Relaxed point defects in Ta6Ir7Ge2As5 (P1)

Each is one defect in a periodic cell, named by the atoms that it adds and removes. Nearby atoms may have rearranged, and its site needn't be the most stable one. Unless it was free, the lattice is the bulk crystal's, which may come from another functional.

One interstitial He atom (As5Ge2HeIr7Ta6), relaxed in r2SCAN with the lattice free:
21
Lattice="-1.2142 7.2242 -0.0015 -1.2293 -1.4499 7.0783 4.8938 5.7838 7.0729" pbc="T T T"
As -0.002 6.223 2.389
Ta 0.026 1.251 4.032
Ir -1.126 6.004 4.611
Ta 1.229 5.166 5.039
As -1.257 3.574 5.603
Ir 1.213 2.694 5.812
Ta 2.426 9.107 6.059
As -0.119 7.397 6.565
Ir 2.261 6.681 6.794
He -2.425 5.77 7.038
Ge 2.542 4.201 7.556
Ir 3.691 10.336 7.879
Ta 0.04 2.484 8.11
As 3.725 7.925 8.535
Ir -1.127 7.311 8.949
Ta 1.247 6.41 9.1
Ir 1.241 3.935 9.86
Ta 2.462 10.303 10.075
Ge 0.033 8.696 10.643
Ir 2.47 7.841 10.866
As 2.485 5.339 11.707
